Relaxed surfaces of InNaAs2Cs2 (Ibam)

Miller indices refer to the conventional cell with roughly a = 6.9 Å, b = 16.0 Å, c = 7.0 Å. A slab's termination, or an adsorbate's site, needn't be the most stable one. Unless it was free, the lattice is the bulk crystal's, which may come from another functional.

A (010) slab (8 As, 8 Cs, 4 In and 4 Na atoms), relaxed in r2SCAN+rVV10:
24
Lattice="6.8617 0 0 0 6.9494 0 0 0 30.3954" pbc="T T F"
Cs 0 1.662 8.172
Cs 3.431 5.287 8.172
As 3.431 1.961 9.586
As 0 4.988 9.586
Na 1.715 0 11.077
Na 5.146 0 11.077
In 1.715 3.475 11.078
In 5.146 3.475 11.078
As 0 1.972 12.573
As 3.431 4.977 12.573
Cs 3.431 1.606 13.971
Cs 0 5.343 13.971
Cs 0 1.868 16.424
Cs 3.431 5.081 16.424
As 3.431 1.502 17.822
As 0 5.447 17.822
In 1.715 0 19.317
In 5.146 0 19.317
Na 1.715 3.475 19.318
Na 5.146 3.475 19.318
As 0 1.514 20.81
As 3.431 5.436 20.81
Cs 3.431 1.812 22.224
Cs 0 5.137 22.224
